Relaxed structures: FrAgS

In FrAgS, a fraction x of the Ag atoms was replaced by Au. Every composition used one cell of 12 atoms with 4 of these sites, and the atoms and the lattice relaxed.

FrAgS (Cmcm), relaxed in r2SCAN+D3(BJ):
{"group": "Cmcm", "cell": {"a": 7.147, "b": 8.818, "c": 6.523}, "sites": [["Ag", "4a", 0, 0, 0], ["Fr", "4c", 0, 0.3727, 0.75], ["S", "4c", 0, 0.1941, 0.25]]}

Fr4Ag3AuS4 (C2/m), relaxed in PBEsol:
{"group": "C2/m", "cell": {"a": 15.573, "b": 7.134, "c": 9.076, "beta": 125.28}, "sites": [["Ag", "2d", 0, 0.5, 0.5], ["Ag", "4i", 0.2432, 0.5, 0.7407], ["Au", "2a", 0, 0, 0], ["Fr", "4i", 0.1223, 0, 0.4798], ["Fr", "4i", 0.1266, 0.5, 0.997], ["S", "4i", 0.1215, 0.5, 0.427], ["S", "4i", 0.1285, 0, 0.9474]]}

Fr2AgAuS2 (C2/m), relaxed in r2SCAN (doubtful: two programs disagree under PBEsol):
{"group": "C2/m", "cell": {"a": 8.956, "b": 7.232, "c": 6.605, "beta": 90.72}, "sites": [["Ag", "2c", 0, 0, 0.5], ["Au", "2a", 0, 0, 0], ["Fr", "4i", 0.132, 0.5, 0.2477], ["S", "4i", 0.1861, 0, 0.2489]]}

Fr2AgAuS2 (C2/m), relaxed in PBEsol (doubtful: two programs disagree under PBEsol):
{"group": "C2/m", "cell": {"a": 9.092, "b": 7.126, "c": 6.371, "beta": 90.65}, "sites": [["Ag", "2c", 0, 0, 0.5], ["Au", "2a", 0, 0, 0], ["Fr", "4i", 0.1377, 0.5, 0.2475], ["S", "4i", 0.1862, 0, 0.2497]]}

Fr2AgAuS2 (C2/m), relaxed in r2SCAN+D3(BJ):
{"group": "C2/m", "cell": {"a": 8.773, "b": 7.133, "c": 6.567, "beta": 90.72}, "sites": [["Ag", "2c", 0, 0, 0.5], ["Au", "2a", 0, 0, 0], ["Fr", "4i", 0.1276, 0.5, 0.2483], ["S", "4i", 0.1908, 0, 0.2489]]}

Fr4AgAu3S4 (C2/m), relaxed in PBEsol (doubtful: two programs disagree under PBEsol):
{"group": "C2/m", "cell": {"a": 15.722, "b": 7.12, "c": 8.869, "beta": 124.12}, "sites": [["Ag", "2a", 0, 0, 0], ["Au", "2d", 0, 0.5, 0.5], ["Au", "4i", 0.2409, 0, 0.2461], ["Fr", "4i", 0.1233, 0.5, 0.2654], ["Fr", "4i", 0.1282, 0, 0.7559], ["S", "4i", 0.1197, 0, 0.3156], ["S", "4i", 0.1306, 0.5, 0.806]]}

FrAuS (Cmcm), relaxed in r2SCAN:
{"group": "Cmcm", "cell": {"a": 7.207, "b": 8.665, "c": 6.884}, "sites": [["Au", "4a", 0, 0, 0], ["Fr", "4c", 0, 0.3719, 0.75], ["S", "4c", 0, 0.1798, 0.25]]}

FrAuS (Cmcm), relaxed in PBEsol:
{"group": "Cmcm", "cell": {"a": 7.097, "b": 8.563, "c": 6.745}, "sites": [["Au", "4a", 0, 0, 0], ["Fr", "4c", 0, 0.3707, 0.75], ["S", "4c", 0, 0.1837, 0.25]]}

FrAuS (Cmcm), relaxed in r2SCAN+D3(BJ):
{"group": "Cmcm", "cell": {"a": 7.115, "b": 8.564, "c": 6.794}, "sites": [["Au", "4a", 0, 0, 0], ["Fr", "4c", 0, 0.3747, 0.75], ["S", "4c", 0, 0.1845, 0.25]]}
